Relaxed structures: P42/mnm GeO2(110) on F-43m BP(110)

3 cells of GeO2(110) on 4 of BP(110), with [1-10] along [1-10]; the film is strained by +5.0% and +2.9% in the plane and −1.5% along its normal. The learned potential PET-MAD placed the film on the substrate, for up to three pairs of terminations. DFT then relaxed up to 6 Å on each side of the interface, with the rest of the substrate held and the rest of the film rigid, and the same atoms of each slab alone.

The strained slab of P42/mnm GeO2(110) alone (36 Ge and 72 O atoms), relaxed in r2SCAN+rVV10:
108
Lattice="6.4021 0 0 0 9.0539 0 0 0 32" pbc="T T F"
O 4.211 1.884 7.127
O 4.213 4.901 7.124
O 4.21 7.918 7.124
O 2.188 0.376 8.192
Ge 4.211 0.373 8.154
O 6.234 0.376 8.188
O 2.189 3.391 8.187
Ge 4.215 3.393 8.156
O 6.241 3.393 8.19
O 2.187 6.414 8.189
Ge 4.213 6.409 8.153
O 6.24 6.412 8.189
Ge 1.012 1.883 8.448
Ge 1.014 4.902 8.445
Ge 1.011 7.922 8.446
O 4.212 1.88 9.523
O 4.213 4.902 9.52
O 4.216 7.916 9.52
O 1.012 1.883 10.237
O 1.018 4.902 10.236
O 1.013 7.919 10.237
O 2.954 0.375 11.415
O 5.474 0.377 11.418
Ge 4.212 1.883 11.366
O 2.952 3.39 11.419
O 5.473 3.39 11.419
Ge 4.213 4.9 11.363
O 2.951 6.41 11.412
O 5.473 6.412 11.413
Ge 4.213 7.919 11.364
Ge 1.013 0.375 11.452
Ge 1.012 3.391 11.453
Ge 1.011 6.41 11.452
O 1.01 1.883 12.589
O 1.01 4.901 12.589
O 1.01 7.919 12.589
O 4.212 1.883 13.28
O 4.212 4.901 13.28
O 4.212 7.919 13.28
O 2.248 0.381 14.466
Ge 4.211 0.374 14.467
O 6.174 0.368 14.468
Ge 1.01 1.881 14.467
O 2.248 3.399 14.466
Ge 4.211 3.392 14.467
O 6.174 3.386 14.468
Ge 1.01 4.899 14.467
O 2.248 6.417 14.466
Ge 4.211 6.41 14.467
O 6.174 6.404 14.468
Ge 1.01 7.917 14.467
O 4.211 1.883 15.654
O 4.211 4.901 15.654
O 4.211 7.919 15.654
O 1.01 1.883 16.345
O 1.01 4.901 16.345
O 1.01 7.919 16.345
Ge 1.01 0.374 17.532
O 2.973 0.368 17.532
O 5.449 0.381 17.53
Ge 4.211 1.881 17.532
Ge 1.01 3.392 17.532
O 2.973 3.386 17.532
O 5.449 3.399 17.53
Ge 4.211 4.899 17.532
Ge 1.01 6.41 17.532
O 2.973 6.404 17.532
O 5.449 6.417 17.53
Ge 4.211 7.917 17.532
O 1.01 1.883 18.718
O 1.01 4.901 18.718
O 1.01 7.919 18.718
O 4.212 1.883 19.409
O 4.212 4.901 19.409
O 4.212 7.919 19.409
Ge 4.209 0.373 20.544
Ge 4.209 3.391 20.544
Ge 4.209 6.409 20.544
O 2.269 0.374 20.586
O 6.151 0.374 20.589
Ge 1.008 1.882 20.636
O 2.269 3.393 20.586
O 6.151 3.393 20.589
Ge 1.008 4.9 20.636
O 2.269 6.41 20.586
O 6.151 6.41 20.589
Ge 1.008 7.918 20.636
O 4.209 1.883 21.764
O 4.209 4.901 21.764
O 4.209 7.919 21.764
O 1.011 1.886 22.482
O 1.011 4.904 22.482
O 1.011 7.922 22.482
Ge 4.21 1.887 23.559
Ge 4.21 4.905 23.559
Ge 4.21 7.923 23.559
Ge 1.01 0.38 23.843
O 3.034 0.38 23.825
O 5.388 0.381 23.825
Ge 1.01 3.398 23.843
O 3.034 3.398 23.825
O 5.388 3.399 23.825
Ge 1.01 6.416 23.843
O 3.034 6.416 23.825
O 5.388 6.417 23.825
O 1.01 1.889 24.881
O 1.01 4.907 24.881
O 1.01 7.925 24.881
